Relaxed surfaces of CsScO2 (Pbca)

Miller indices refer to the conventional cell with roughly a = 6.2 Å, b = 12.4 Å, c = 17.6 Å. A slab's termination, or an adsorbate's site, needn't be the most stable one. Unless it was free, the lattice is the bulk crystal's, which may come from another functional.

A (102) slab (64 Cs, 128 O and 64 Sc atoms), relaxed in r2SCAN:
256
Lattice="12.3366 0 0 0 21.3034 0 0 0 36.451" pbc="T T F"
Cs 3.914 3.882 7.448
Cs 8.087 0.913 7.954
Cs 8.362 16.558 7.996
Cs 8.223 5.877 8.127
O 6.336 3.308 8.286
Cs 3.788 13.565 8.257
O 6.527 14.36 8.332
O 9.459 19.245 8.313
Cs 7.841 11.545 8.427
Cs 11.963 8.019 8.748
O 9.171 8.524 8.714
Cs 12.064 18.359 8.684
O 1.336 20.813 9.88
Sc 2.95 19.818 10.019
O 10.452 4.926 10.053
O 2.519 7.32 10.126
O 1.733 14.863 10.055
Sc 6.013 3.63 10.162
Sc 11.951 3.765 10.204
O 4.161 4.426 10.187
Sc 3.045 9.152 10.211
O 1.594 10.387 10.171
Sc 6.277 14.294 10.215
Sc 12.243 14.315 10.161
O 10.931 15.691 10.228
Sc 9.102 19.518 10.151
O 7.607 20.83 10.329
O 5.6 12.407 10.43
O 2.624 17.988 10.406
Sc 9.178 8.912 10.579
O 11.639 1.991 10.799
O 4.725 15.412 10.846
O 7.32 4.923 10.9
O 10.987 9.645 11.036
O 8.659 17.766 11.032
O 1.109 4.581 11.052
Sc 2.841 5.57 11.074
O 7.755 10.21 11.1
Sc 2.932 16.129 11.063
O 10.775 20.157 11.099
O 4.322 20.587 11.072
Sc 12.251 0.116 11.159
O 11.943 12.792 11.263
O 7.916 14.695 11.28
Sc 6.122 0.097 11.447
O 5.998 2.05 11.382
O 4.49 9.58 11.368
Sc 0.102 10.852 11.437
Sc 9.11 5.385 11.515
Sc 9.356 16.004 11.489
Sc 6.002 10.899 11.601
O 9.115 7.308 11.775
Cs 3.065 2.015 12.16
Cs 6.048 17.842 12.18
Cs 9.105 1.595 12.397
Cs 6.069 7.229 12.358
Cs 3.113 12.761 12.352
Cs 12.326 17.905 12.591
Cs 12.254 7.213 12.656
Cs 9.201 12.405 12.698
O 0.652 0.116 12.99
O 3.26 5.902 12.963
O 2.479 16.147 12.98
O 9.438 4.515 13.256
O 0.662 10.547 13.295
O 6.58 20.792 13.258
O 9.987 15.929 13.367
O 6.056 11.536 13.459
Cs 12.314 3.341 13.825
Cs 6.287 3.666 13.844
Cs 3.145 19.676 13.792
Cs 6.16 14.474 13.916
Cs 9.163 19.411 13.856
Cs 3.196 9.103 14.035
Cs 12.319 14.234 13.996
Cs 9.247 8.872 14.264
Sc 3.192 5.534 14.92
Sc 2.911 15.973 14.925
Sc 0.03 21.243 14.878
O 4.294 0.918 14.996
Sc 6.094 0.093 15.06
O 10.555 0.709 15.1
Sc 9.55 5.16 15.138
O 6.091 8.755 15.105
O 7.555 17.132 15.095
Sc 0.101 10.749 15.21
O 3.351 14.063 15.176
Sc 9.201 16.039 15.199
O 11.32 5.997 15.314
Sc 6.23 10.723 15.256
O 0.071 19.314 15.275
O 2.618 3.693 15.371
O 10.927 12.003 15.4
O 4.375 17.153 15.541
O 7.4 1.425 15.701
O 4.983 5.786 15.718
O 8.136 6.38 15.821
O 2.019 6.865 15.801
O 11.925 9.032 16.04
O 8.747 14.278 15.999
O 1.297 16.387 15.989
O 1.287 0.892 16.089
Sc 3.002 1.896 16.117
O 7.949 11.117 16.145
Sc 6.345 7.138 16.209
Sc 6.1 17.838 16.237
Sc 9.269 1.646 16.294
O 9.611 3.59 16.326
O 1.598 11.483 16.257
O 6.058 19.818 16.26
Sc 0.152 7.167 16.386
O 4.775 11.375 16.407
O 10.491 16.926 16.401
Sc 9.349 12.454 16.507
Sc 3.221 12.582 16.493
Sc 12.288 17.755 16.487
Cs 0.097 3.595 17.487
Cs 6.372 3.68 17.536
Cs 3.113 19.861 17.503
Cs 3.319 8.98 17.663
Cs 0.118 14.118 17.699
Cs 6.132 14.298 17.727
Cs 9.126 19.3 17.782
Cs 9.373 8.956 17.95
O 3.645 1.982 18.006
O 9.368 0.941 18.146
O 6.168 7.592 18.136
O 6.44 17.253 18.11
O 0 6.735 18.315
O 3.199 13.386 18.305
O 0.272 18.378 18.341
O 9.814 12.345 18.445
Cs 3.205 5.371 18.501
Cs 12.301 0.029 18.724
Cs 2.958 16.331 18.669
Cs 6.286 0.209 18.752
Cs 9.487 5.347 18.788
Cs 0.203 10.648 18.915
Cs 9.281 15.77 18.948
Cs 6.265 10.732 18.964
Sc 3.181 1.874 19.944
Sc 9.389 1.745 19.958
O 10.943 2.952 20.044
Sc 6.12 17.876 19.964
O 4.323 18.704 20.05
Sc 6.321 7.16 20.064
O 3.442 10.737 20.125
O 7.766 2.844 20.194
Sc 0.176 7.19 20.242
Sc 3.101 12.682 20.157
O 12.227 15.813 20.191
Sc 12.269 17.793 20.214
O 1.78 3.211 20.306
Sc 9.17 12.431 20.334
O 5.757 5.296 20.411
O 7.456 13.435 20.362
O 2.579 0.049 20.452
O 7.465 19.244 20.462
O 1.968 7.947 20.63
O 8.187 7.462 20.65
O 11.152 8.542 20.733
O 1.231 12.902 20.75
O 10.543 18.478 20.91
O 4.759 2.324 21.051
O 5.151 8.33 21.137
O 8.786 10.635 21.08
Sc 0.062 3.605 21.195
Sc 6.269 3.579 21.241
O 6.239 16.317 21.176
O 9.52 0.265 21.275
O 12.259 5.572 21.346
Sc 3.382 9.167 21.313
Sc 3.032 19.592 21.252
O 4.386 13.619 21.351
Sc 12.262 14.234 21.391
O 1.387 18.499 21.356
Sc 9.36 8.794 21.531
O 10.463 13.409 21.455
Sc 9.079 19.657 21.526
Sc 6.198 14.388 21.573
Cs 3.079 5.455 22.187
Cs 9.365 5.225 22.416
Cs 6.151 0.094 22.455
Cs 12.328 21.157 22.535
Cs 0.119 10.662 22.607
Cs 6.146 10.986 22.626
Cs 2.994 16.22 22.595
Cs 9.313 15.954 22.659
O 12.224 2.791 22.992
O 3.819 19.702 23.084
O 6.83 3.781 23.156
O 3.27 9.812 23.195
O 0.411 14.838 23.193
O 9.428 8.426 23.488
O 6.821 14.211 23.461
O 8.648 19.484 23.471
Cs 3.032 1.923 23.753
Cs 6.086 7.115 23.795
Cs 6.158 17.726 23.86
Cs 9.281 1.566 24.098
Cs 12.238 7.098 24.093
Cs 2.937 12.732 24.054
Cs 9.233 12.312 24.291
Cs 12.217 17.789 24.271
O 2.947 7.02 24.676
Sc 12.171 3.428 24.85
Sc 2.942 8.942 24.936
Sc 6.27 3.475 25.014
Sc 12.29 14.23 25.004
Sc 3.188 19.627 24.962
O 10.659 4.747 25.083
O 12.167 12.277 25.069
O 5.774 1.535 25.188
O 1.747 20.935 25.171
Sc 6.082 14.211 25.292
O 1.586 4.117 25.351
O 4.819 4.682 25.415
Sc 9.01 8.757 25.377
O 7.277 9.746 25.399
O 10.491 15.043 25.379
O 4.607 15.474 25.352
O 2.49 17.864 25.419
Sc 9.101 19.501 25.388
O 1.152 9.404 25.551
O 10.893 20.218 25.605
O 5.47 12.336 25.652
Sc 3.009 5.415 25.872
O 11.769 1.92 26.021
O 8.792 17.642 26.045
O 1.438 14.8 26.122
Sc 0.109 0.034 26.236
Sc 9.213 5.175 26.24
Sc 5.783 10.562 26.247
O 4.762 19.939 26.223
Sc 6.075 0.013 26.29
O 7.762 3.94 26.28
O 8.688 7.007 26.325
O 10.329 9.901 26.264
Sc 12.182 10.697 26.289
Sc 2.934 16.113 26.3
O 4.284 9.401 26.398
Sc 9.118 15.812 26.432
O 7.902 20.768 26.396
O 7.504 14.818 26.571
O 3.003 5.803 27.737
Cs 5.794 6.309 27.703
Cs 5.896 17.271 27.767
Cs 1.672 2.782 28.024
O 3.291 16.386 28.138
O 0.358 21.271 28.119
Cs 9.956 0.762 28.194
O 0.168 11.019 28.165
Cs 2.055 8.45 28.324
Cs 1.919 13.414 28.497
Cs 2.194 19.072 28.455
Cs 10.082 10.445 29.003

A (113) slab (48 Cs, 96 O and 48 Sc atoms), relaxed in r2SCAN with the first 68 atoms held:
192
Lattice="13.7748 0 0 -5.5961 23.9732 0 0 0 28.3261" pbc="T T F"
O 6.154 2.048 12.004
Cs -2.126 11.979 12.158
Cs 7.578 20.889 12.179
O 4.895 6.847 12.333
Cs 11.67 2.734 12.396
Cs 8.992 14.679 12.439
O 1.593 19.655 12.498
Cs 10.286 8.48 12.627
O 6.838 9.416 12.557
O 6.076 15.413 12.748
Sc 6.145 17.398 12.745
O 4.427 21.271 12.697
Sc 7.62 11.194 12.936
Sc 4.708 23.22 12.895
O 8.553 0.167 12.961
O -0.337 9.019 12.978
Sc 8.993 5.078 13.097
O 4.325 18.074 13.137
O -2.748 20.873 13.118
O 1.987 3.927 13.221
Sc 5.015 13.84 13.318
O -1.242 14.817 13.379
Sc 3.345 19.773 13.414
Sc 7.397 1.68 13.502
Sc 6.257 7.748 13.455
O 7.78 6.513 13.722
O 10.813 5.507 13.751
Cs 3.662 10.459 13.767
O 6.258 12.366 13.771
O 8.443 3.33 13.852
Cs 4.903 4.277 13.936
Cs 1.984 16.305 13.893
O 7.358 18.102 14.142
Cs 0.427 22.14 14.09
Cs 2.299 6.959 14.236
O 9.143 10.997 14.184
Cs 3.419 0.85 14.39
Cs 0.742 12.795 14.433
O -0.121 1.796 14.474
O -3.532 16.734 14.555
Cs -0.936 18.641 14.559
O -5.054 22.587 14.604
O 5.688 23.592 14.576
Sc 0.926 3.447 14.824
Sc -0.619 9.326 14.912
O 3.969 14.283 14.947
Sc -3.531 21.352 14.871
Sc -2.289 15.26 15.008
O 6.336 1.2 15.105
Sc 13.104 0.048 15.229
O 5.474 8.226 15.208
O -1.598 11.026 15.189
O 3.064 20.081 15.348
O -0.23 4.96 15.365
Sc 11.793 5.88 15.432
Sc 8.881 17.906 15.39
O -1.7 7.829 15.629
Sc 10.356 11.702 15.581
O 10.425 13.686 15.578
Cs 6.215 20.62 15.699
O 1.133 9.444 15.828
O -4.111 19.683 15.769
Cs 10.428 2.393 15.93
Cs 7.509 14.42 15.887
O -2.169 22.252 15.994
Cs 8.923 8.21 16.147
Cs 4.852 17.12 16.168
O 2.169 3.078 16.322
Cs 2.845 0.709 8.284
Cs 1.693 7.18 8.266
Cs -1.402 18.412 8.441
Cs -0.221 12.416 8.648
O 9.86 12.839 8.605
O 12.764 0.766 8.7
O 9.03 19.099 8.802
Sc 8.763 21.041 8.924
O 7.087 10.972 8.95
Cs 1.202 22.138 9.019
Sc 12.779 2.596 9.055
Cs 4.166 10.511 9.131
O 2.482 13.09 9.099
Sc 10.209 14.59 9.111
O 4.151 22.954 9.07
O 5.458 0.715 9.177
O 11.069 3.533 9.15
O 4.339 7.496 9.199
Sc 11.55 8.721 9.191
O 6.998 21.512 9.316
O 11.27 6.804 9.378
O 8.757 15.907 9.36
Sc 7.92 17.638 9.404
O 1.331 18.718 9.366
Cs 2.721 16.266 9.458
Sc 5.944 23.268 9.524
Sc 10.227 5.191 9.595
Sc 8.816 11.365 9.563
O -0.475 9.278 9.695
Cs 7.108 8.211 9.818
O 10.092 9.747 9.765
Cs 6.031 13.604 9.829
Cs 4.212 20.09 9.931
Cs 8.497 1.397 9.953
Cs 5.62 4.44 10.107
O -3.788 21.9 10.089
O -1.993 14.816 10.159
O 0.202 3.189 10.429
O -0.98 20.389 10.524
O 2.412 5.534 10.58
O 3.278 2.378 10.663
Sc 4.814 1.081 10.936
Sc 3.562 7.167 10.903
O 6.888 18.006 10.93
Sc 2.148 13.119 10.965
Sc 0.441 19.048 11.031
O 9.059 5.084 11.055
Sc 2.002 3.743 11.237
O 2.313 8.669 11.299
O 1.12 14.806 11.342
Sc 0.646 9.666 11.378
O 8.518 12.095 11.388
Sc -2.202 21.649 11.371
O 5.944 23.829 11.444
O 0.906 11.594 11.462
Sc -0.688 15.477 11.598
O -0.657 17.439 11.575
Cs 0.787 0.348 11.727
O -1.493 23.408 11.812
Cs -0.446 6.192 11.897
O 3.882 13.082 11.924
Cs -3.411 18.229 11.934
Cs 6.137 10.87 16.392
O -1.155 16.018 16.402
Cs 3.172 22.907 16.429
O 4.219 5.692 16.514
Cs 7.535 4.779 16.6
Sc 3.414 13.622 16.728
O 3.384 11.66 16.751
O 10.557 5.27 16.882
O 7.983 17.004 16.938
O 1.82 17.506 16.864
Sc 2.08 19.434 16.948
Sc 4.928 7.45 16.955
O 1.607 14.294 16.984
O 0.413 20.43 17.027
Sc 6.32 1.383 17.089
O 13.039 0.042 17.272
Sc 2.285 10.051 17.295
Sc 3.508 4.045 17.39
O 9.613 11.094 17.396
Sc 0.578 15.981 17.361
Sc -0.836 21.933 17.423
O 5.044 2.749 17.663
O 0.314 23.566 17.747
O 3.706 8.71 17.802
O 8.12 1.938 17.897
Cs 2.702 0.686 18.219
O 6.514 7.2 18.237
O 4.719 14.284 18.167
Cs -0.174 3.73 18.373
Cs -1.486 9.009 18.395
Cs -3.305 15.496 18.497
Cs -4.382 20.889 18.509
O 6.409 19.353 18.561
O 3.201 19.821 18.631
Sc 6.274 23.909 18.731
Sc 10.558 5.832 18.802
Sc 7.685 17.734 18.763
Sc 8.581 11.461 18.922
Cs 0.005 12.834 18.868
O 5.231 22.296 18.948
O 9.503 7.587 19.01
O 1.395 10.382 18.96
O 7.744 13.192 18.966
O 2.865 4.412 19.149
Sc 4.951 20.378 19.135
O -1.613 21.603 19.127
O 11.029 1.593 19.176
Sc 6.292 14.509 19.215
O 0.244 16.009 19.228
Cs -1.44 18.589 19.195
Sc 9.318 2.53 19.271
O -1.425 6.145 19.256
Cs 1.525 6.962 19.307
Sc 7.738 8.059 19.402
O 9.414 18.127 19.376
O 7.471 10 19.524
O 9.333 4.36 19.626
O 6.641 16.261 19.721
Cs 2.947 16.684 19.678
Cs 4.128 10.687 19.885
Cs 5.478 4.418 20.042
Cs 1.033 21.92 20.06

A (001) slab (16 Cs, 32 O and 16 Sc atoms), relaxed in r2SCAN:
64
Lattice="6.1281 0 0 0 12.3366 0 0 0 33.1168" pbc="T T F"
O 2.39 3.363 8.573
O 0.674 9.531 8.573
Cs 1.609 0.022 8.735
Cs 1.455 6.19 8.735
Sc 4.156 3.311 9.075
Sc 5.036 9.479 9.075
O 4.96 4.999 9.637
O 4.232 11.168 9.637
O 4.512 1.952 10.424
O 4.68 8.12 10.424
Sc 4.667 0.097 11.106
Sc 4.525 6.265 11.106
Cs 1.106 3.193 11.16
Cs 1.959 9.361 11.16
O 2.674 5.935 11.694
O 0.39 12.103 11.694
O 5.729 6.014 12.657
O 3.463 12.182 12.657
Sc 1.579 0.049 13.253
Cs 4.2 3.186 13.337
Sc 1.485 6.217 13.253
Cs 4.992 9.354 13.337
O 1.281 1.835 14.04
O 1.783 8.003 14.04
O 1.893 4.893 14.67
O 1.172 11.061 14.67
Cs 4.628 0.066 15.46
Sc 1.259 3.197 15.47
Cs 4.564 6.234 15.46
Sc 1.805 9.365 15.47
O 5.544 3.446 16.154
O 3.648 9.614 16.154
O 2.48 2.723 16.962
O 0.584 8.891 16.962
Sc 4.323 2.972 17.647
Sc 4.869 9.14 17.647
Cs 1.564 6.102 17.657
Cs 1.5 12.271 17.657
O 4.957 1.275 18.447
O 4.236 7.444 18.447
O 4.345 4.333 19.077
O 4.847 10.501 19.077
Cs 1.136 2.983 19.78
Cs 1.928 9.151 19.78
Sc 4.643 6.12 19.864
Sc 4.549 12.288 19.864
O 2.665 0.154 20.459
O 0.399 6.323 20.459
O 5.738 0.234 21.423
O 3.454 6.402 21.423
Cs 4.17 2.975 21.957
Sc 1.603 6.071 22.011
Cs 5.023 9.144 21.957
Sc 1.461 12.24 22.011
O 1.448 4.217 22.693
O 1.616 10.385 22.693
O 1.896 1.169 23.48
O 1.168 7.337 23.48
Sc 1.092 2.857 24.042
Sc 1.972 9.025 24.042
Cs 4.674 6.146 24.382
Cs 4.519 12.314 24.382
O 5.454 2.806 24.544
O 3.738 8.974 24.544

A (101) slab (32 Cs, 64 O and 32 Sc atoms), relaxed in r2SCAN with the first 48 atoms held:
128
Lattice="12.3366 0 0 0 18.4709 0 0 0 28.1211" pbc="T T F"
O 10.445 3.166 12.018
Sc 2.954 4.712 12.057
O 0.216 0.716 12.152
Cs 0.067 13.885 12.253
Cs 6.236 13.885 12.254
O 1.244 3.779 12.417
Sc 9.122 4.575 12.446
O 5.952 10.853 12.469
O 12.121 9.737 12.761
Sc 2.954 16.015 12.785
O 7.412 16.811 12.814
Cs 0.067 6.706 12.976
Cs 6.236 6.705 12.977
O 6.384 1.404 13.079
Sc 9.122 15.879 13.173
O 4.276 17.425 13.213
Cs 3.181 8.837 13.413
O 3.5 14.241 13.489
O 1.244 16.518 13.649
O 3.5 5.655 13.717
O 10.445 17.246 13.722
Sc 6.105 18.014 13.691
Sc 12.273 18.005 13.717
Cs 9.349 8.641 13.971
Cs 2.987 1.697 14.15
O 8.837 4.684 14.404
Sc 0.064 10.805 14.404
Sc 6.232 10.796 14.43
O 1.892 11.564 14.4
O 11.093 12.292 14.472
O 8.837 14.568 14.632
Cs 9.156 1.501 14.708
O 8.06 11.385 14.908
Sc 3.214 12.931 14.948
O 5.952 8.935 15.042
Cs 6.101 3.633 15.144
Cs 12.269 3.633 15.145
O 4.925 11.998 15.308
Sc 9.383 12.794 15.336
O 0.216 0.601 15.36
Sc 3.214 5.763 15.675
O 11.093 6.559 15.704
O 6.384 17.956 15.652
Cs 6.101 14.925 15.867
Cs 12.269 14.924 15.868
O 12.121 9.623 15.969
Sc 9.383 5.627 16.064
O 1.892 7.173 16.103
Cs 9.286 10.234 8.377
Sc 6.511 12.967 8.748
Sc 0.128 12.965 8.846
O 2.031 13.336 8.874
Cs 9.104 3.276 8.977
O 8.931 6.209 8.97
O 8.264 13.568 8.951
O 11.479 14.524 9.087
Cs 12.282 5.383 9.222
O 5.084 14.22 9.246
Cs 6.224 5.631 9.32
O 6.341 11.174 9.338
Sc 3.233 14.767 9.298
O 9.263 16.808 9.377
Cs 12.104 17.674 9.517
O 0.092 2.515 9.595
Sc 9.582 14.988 9.688
Cs 6.428 17.33 9.69
O 6.54 1.69 9.876
O 11.101 8.449 9.956
O 11.896 11.508 9.95
Cs 2.928 1.38 10.073
Sc 3.148 7.872 10.053
Sc 9.402 7.422 10.355
O 1.89 9.229 10.477
O 2.671 6.123 10.592
O 4.903 8.407 10.586
O 8.05 8.924 10.767
Sc 12.311 9.702 10.79
Sc 6.323 9.806 10.81
O 2.738 15.811 10.764
Cs 9.135 0.468 11.289
Cs 3.233 11.766 11.266
Sc 6.143 2.616 11.489
Sc 12.257 2.567 11.502
O 4.272 3.373 11.545
O 7.384 4.186 11.6
O 9.616 14.707 11.653
Cs 9.344 11.756 11.888
O 9.718 6.398 11.996
O 2.618 3.941 16.125
Cs 2.993 17.054 16.233
O 4.953 6.153 16.521
O 2.721 14.102 16.468
O 8.064 6.966 16.576
Sc 6.194 7.723 16.632
Sc 0.079 7.772 16.619
Cs 3.201 9.871 16.832
Cs 9.103 17.044 16.855
Sc 6.013 0.533 17.311
Sc 0.026 0.637 17.331
O 4.287 1.415 17.354
O 9.599 12.998 17.357
O 7.433 1.932 17.535
O 9.666 4.216 17.529
O 10.446 1.109 17.644
Sc 2.934 2.916 17.766
Cs 9.408 8.958 18.049
Sc 9.188 2.466 18.068
O 1.235 1.89 18.165
O 5.796 8.649 18.245
O 0.441 17.301 18.171
Cs 5.908 11.479 18.431
Sc 2.755 13.821 18.433
O 12.244 7.823 18.526
Cs 0.233 11.135 18.604
O 3.073 12.001 18.745
Cs 6.113 4.707 18.801
Sc 9.103 14.043 18.823
O 5.995 17.636 18.783
Cs 0.055 4.955 18.899
O 7.253 14.589 18.875
O 0.857 14.285 19.034
Cs 3.233 7.062 19.144
O 3.406 4.13 19.151
O 4.073 15.241 19.17
O 10.305 15.474 19.247
Sc 12.209 15.845 19.275
Sc 5.826 15.843 19.373
Cs 3.05 0.105 19.744

A (113) slab (48 Cs, 96 O and 48 Sc atoms), relaxed in r2SCAN with the first 68 atoms held:
192
Lattice="13.7748 0 0 -5.5961 23.9732 0 0 0 28.3897" pbc="T T F"
Cs 0.427 22.14 12.127
O 9.143 10.997 12.221
O 7.358 18.102 12.179
Cs 2.299 6.959 12.273
Cs 3.419 0.85 12.427
O -0.121 1.796 12.511
Cs 0.742 12.795 12.471
O -3.532 16.734 12.592
Cs -0.936 18.641 12.596
O -5.054 22.587 12.641
O 5.688 23.592 12.613
Sc 0.926 3.447 12.861
Sc -0.619 9.326 12.95
Sc -3.531 21.352 12.909
O 3.969 14.283 12.984
Sc -2.289 15.26 13.045
O 6.336 1.2 13.142
O 5.474 8.226 13.246
O -1.598 11.026 13.227
Sc 13.104 0.048 13.266
O -0.23 4.96 13.403
Sc 8.881 17.906 13.428
O 3.064 20.081 13.385
Sc 11.793 5.88 13.469
Sc 10.356 11.702 13.618
O 10.425 13.686 13.615
O -1.7 7.829 13.666
Cs 6.215 20.62 13.737
O -4.111 19.683 13.806
O 1.133 9.444 13.865
Cs 7.509 14.42 13.924
Cs 10.428 2.393 13.967
O -2.169 22.252 14.031
Cs 8.923 8.21 14.184
Cs 4.852 17.12 14.205
O 2.169 3.078 14.359
Cs 3.347 22.938 14.422
Cs 6.266 10.91 14.466
O -1.133 15.886 14.525
O 4.111 5.647 14.584
Cs 7.56 4.711 14.653
O 1.7 17.501 14.723
O 3.35 11.644 14.775
Sc 3.419 13.628 14.772
Sc 1.982 19.45 14.921
O 10.711 5.249 15.004
Sc 4.894 7.425 14.962
O 0.23 20.371 14.987
Sc 6.267 1.309 15.124
O 8.3 17.104 15.144
O 13.035 0.157 15.247
O 1.598 14.305 15.163
Sc 2.289 10.071 15.345
O 9.806 11.048 15.406
Sc 0.619 16.004 15.44
Sc 3.531 3.979 15.481
Sc -0.926 21.883 15.528
O 5.054 2.743 15.748
O 8.087 1.738 15.777
Cs 0.936 6.689 15.794
O 3.532 8.596 15.798
Cs -0.742 12.535 15.919
O 0.121 23.534 15.878
Cs 2.177 0.507 15.963
Cs -2.299 18.371 16.116
O 6.417 7.228 16.211
O 4.631 14.333 16.168
Cs -0.427 3.19 16.263
Cs 4.005 18.461 8.185
Cs 8.469 2.925 8.273
Cs 5.668 11.315 8.384
O -0.824 21.031 8.489
Cs 6.746 21.265 8.598
Cs 1.979 22.494 8.735
O 3.393 3.029 8.761
O -4.214 21.514 8.815
Sc 4.411 1.467 8.975
Sc 3.385 7.368 9.001
Sc 1.875 13.366 8.992
O 1.971 6.175 9.087
O 2.685 9.215 9.099
O 0.765 11.783 9.148
O 0.919 15.025 9.067
O 6.537 18.057 9.081
O 0.082 3.585 9.154
O 9.333 5.321 9.203
Cs 9.079 8.116 9.284
Sc -2.47 21.922 9.332
O 8.344 11.991 9.375
O 5.548 23.834 9.376
Cs 0.431 0.492 9.47
Sc 1.843 4.129 9.49
Cs -1.289 5.989 9.494
Sc 0.916 9.873 9.454
O -1.012 17.715 9.62
O -2.122 23.889 9.586
Sc -0.713 15.854 9.746
Cs -4.385 18.79 9.732
Sc -0.543 19.7 9.792
O 6.113 1.687 9.856
O 3.504 13.252 9.927
Cs 8.489 14.874 9.955
Cs -2.56 11.832 10.211
O 4.676 7.069 10.352
Cs 11.557 2.587 10.474
O 6.695 9.51 10.526
O 4.16 21.245 10.539
O 1.28 19.773 10.564
Sc 6.03 17.489 10.816
O 5.965 15.461 10.924
Sc 4.668 23.187 10.914
O -0.07 9.316 10.959
Sc 7.638 11.233 10.981
O -2.09 20.744 11.023
O 8.435 0.02 11.143
Sc 8.987 5.149 11.083
O 4.13 18.135 11.1
Sc 4.919 13.893 11.319
O -1.221 14.919 11.332
O 2.155 4.036 11.442
Sc 6.19 7.828 11.449
Sc 3.161 19.836 11.421
Sc 7.34 1.58 11.48
O 8.321 3.302 11.519
Cs 5.04 4.31 11.624
O 7.717 6.635 11.619
O 6.146 12.4 11.668
Cs 3.796 10.435 11.828
O 10.766 5.439 11.879
Cs 2.105 16.372 11.876
Cs 11.67 8.958 16.513
O 3.009 19.891 16.511
Cs 9.979 14.895 16.561
O 7.629 12.931 16.722
O 6.058 18.695 16.77
Cs 8.735 21.02 16.765
Sc 7.585 17.502 16.94
O -2.155 21.294 16.947
O 5.454 22.029 16.871
Sc 6.435 23.75 16.91
Sc 10.614 5.494 16.969
O 1.221 10.411 17.057
Sc 8.856 11.437 17.071
O 10.936 1.338 17.247
O 9.645 7.196 17.29
Sc 4.788 20.181 17.307
O 2.09 4.586 17.367
Sc 6.136 14.098 17.409
O 0.07 16.014 17.431
Sc 9.106 2.143 17.476
O 7.81 9.869 17.466
Sc 7.745 7.841 17.574
O -1.28 5.558 17.826
O 9.615 4.086 17.851
O 7.08 15.82 17.864
Cs 2.218 22.743 17.916
O 9.099 18.261 18.038
Cs 2.56 13.499 18.179
Cs 5.286 10.456 18.434
O 10.271 12.078 18.462
O 7.662 23.643 18.534
Sc 0.543 5.63 18.598
Sc 0.713 9.477 18.644
Cs 4.385 6.54 18.658
O 2.122 1.442 18.804
O 1.012 7.615 18.77
Cs 5.166 0.865 18.919
Sc -0.916 15.458 18.936
Cs 1.289 19.341 18.896
Sc -1.843 21.201 18.899
O 8.227 1.496 19.014
O 5.431 13.339 19.015
Sc 2.47 3.408 19.058
Cs 4.696 17.214 19.106
O -0.765 13.547 19.242
O 4.442 20.009 19.186
O -0.082 21.745 19.235
O 7.238 7.273 19.308
O -0.919 10.305 19.322
O -2.685 16.115 19.291
O -1.971 19.155 19.302
Sc -1.875 11.964 19.398
Sc -3.385 17.962 19.389
Sc -4.411 23.863 19.414
O 4.214 3.816 19.575
O -3.393 22.302 19.629
Cs 11.796 2.836 19.655
Cs 7.029 4.066 19.792
O 0.824 4.299 19.901
Cs 8.107 14.015 20.005
Cs 5.306 22.406 20.117
Cs 9.77 6.869 20.205
